Relaxed crystal structures

ScHf3Co2 (Fd-3m), relaxed in r2SCAN:
{"group": "Fd-3m", "origin": 2, "cell": {"a": 11.963}, "sites": [["Sc", "16d", 0.5, 0.5, 0.5], ["Hf", "48f", 0.3128, 0.125, 0.125], ["Co", "32e", 0.276, 0.276, 0.276]]}

ScHf3Co2 (Fd-3m), relaxed in BEEF-vdW:
{"group": "Fd-3m", "origin": 2, "cell": {"a": 12.031}, "sites": [["Sc", "16d", 0.5, 0.5, 0.5], ["Hf", "48f", 0.3125, 0.125, 0.125], ["Co", "32e", 0.2771, 0.2771, 0.2771]]}

Sc17Co15 (Fm-3m), relaxed in r2SCAN:
{"group": "Fm-3m", "cell": {"a": 12.682}, "sites": [["Sc", "4a", 0, 0, 0], ["Sc", "32f", 0.1317, 0.1317, 0.1317], ["Sc", "32f", 0.3767, 0.3767, 0.3767], ["Co", "4b", 0.5, 0.5, 0.5], ["Co", "8c", 0.25, 0.25, 0.25], ["Co", "24d", 0, 0.25, 0.25], ["Co", "24e", 0.2447, 0, 0]]}

Sc9Hf8Co15 (Fm-3m), relaxed in r2SCAN:
{"group": "Fm-3m", "cell": {"a": 12.727}, "sites": [["Sc", "4a", 0, 0, 0], ["Hf", "32f", 0.1308, 0.1308, 0.1308], ["Sc", "32f", 0.3776, 0.3776, 0.3776], ["Co", "4b", 0.5, 0.5, 0.5], ["Co", "8c", 0.25, 0.25, 0.25], ["Co", "24d", 0, 0.25, 0.25], ["Co", "24e", 0.2384, 0, 0]]}

Sc3Hf4Co6 (P4/m), relaxed in r2SCAN:
{"group": "P4/m", "cell": {"a": 11.539, "c": 3.187}, "sites": [["Sc", "1a", 0, 0, 0], ["Sc", "4k", 0.2106, 0.0434, 0.5], ["Sc", "1d", 0.5, 0.5, 0.5], ["Hf", "4k", 0.4224, 0.8829, 0.5], ["Hf", "4k", 0.2725, 0.6519, 0.5], ["Co", "4j", 0.2345, 0.8422, 0], ["Co", "4j", 0.3944, 0.0797, 0], ["Co", "4j", 0.46, 0.6964, 0]]}

Sc3Hf6Co8 (P4/m), relaxed in r2SCAN:
{"group": "P4/m", "cell": {"a": 13.166, "c": 3.174}, "sites": [["Sc", "1a", 0, 0, 0], ["Sc", "4k", 0.328, 0.793, 0.5], ["Sc", "1d", 0.5, 0.5, 0.5], ["Hf", "4k", 0.1587, 0.099, 0.5], ["Hf", "4k", 0.3843, 0.0278, 0.5], ["Hf", "4k", 0.442, 0.2675, 0.5], ["Co", "4j", 0.233, 0.9473, 0], ["Co", "4j", 0.3012, 0.1764, 0], ["Co", "4j", 0.4746, 0.8839, 0], ["Co", "4j", 0.4117, 0.6472, 0]]}

Sc3Hf6Co8 (P2/m), relaxed in r2SCAN:
{"group": "P2/m", "cell": {"a": 13.185, "b": 3.178, "c": 13.138, "beta": 89.93}, "sites": [["Sc", "1a", 0, 0, 0], ["Sc", "1h", 0.5, 0.5, 0.5], ["Sc", "2n", 0.902, 0.5, 0.1599], ["Sc", "2n", 0.2067, 0.5, 0.327], ["Hf", "2n", 0.1597, 0.5, 0.0978], ["Hf", "2n", 0.3256, 0.5, 0.7935], ["Hf", "2n", 0.385, 0.5, 0.0292], ["Hf", "2n", 0.9722, 0.5, 0.383], ["Hf", "2n", 0.4418, 0.5, 0.2683], ["Hf", "2n", 0.7336, 0.5, 0.4436], ["Co", "2m", 0.2401, 0, 0.9451], ["Co", "2m", 0.0574, 0, 0.2332], ["Co", "2m", 0.3026, 0, 0.1761], ["Co", "2m", 0.818, 0, 0.3022], ["Co", "2m", 0.47, 0, 0.8809], ["Co", "2m", 0.1152, 0, 0.4741], ["Co", "2m", 0.4094, 0, 0.6502], ["Co", "2m", 0.3539, 0, 0.4117]]}

Sc3Hf6Co8 (I4/mmm), relaxed in r2SCAN:
{"group": "I4/mmm", "cell": {"a": 3.168, "c": 55.704}, "sites": [["Sc", "2a", 0, 0, 0], ["Sc", "4e", 0, 0, 0.2265], ["Hf", "4e", 0, 0, 0.0564], ["Hf", "4e", 0, 0, 0.1136], ["Hf", "4e", 0, 0, 0.1706], ["Co", "4e", 0, 0, 0.4702], ["Co", "4e", 0, 0, 0.4144], ["Co", "4e", 0, 0, 0.3581], ["Co", "4e", 0, 0, 0.3021]]}

Sc3Hf6Co8 (I4/mmm), relaxed in r2SCAN:
{"group": "I4/mmm", "cell": {"a": 3.165, "c": 54.983}, "sites": [["Sc", "2a", 0, 0, 0], ["Sc", "4e", 0, 0, 0.1727], ["Hf", "4e", 0, 0, 0.0573], ["Hf", "4e", 0, 0, 0.1154], ["Hf", "4e", 0, 0, 0.2302], ["Co", "4e", 0, 0, 0.4697], ["Co", "4e", 0, 0, 0.4136], ["Co", "4e", 0, 0, 0.3575], ["Co", "4e", 0, 0, 0.2969]]}
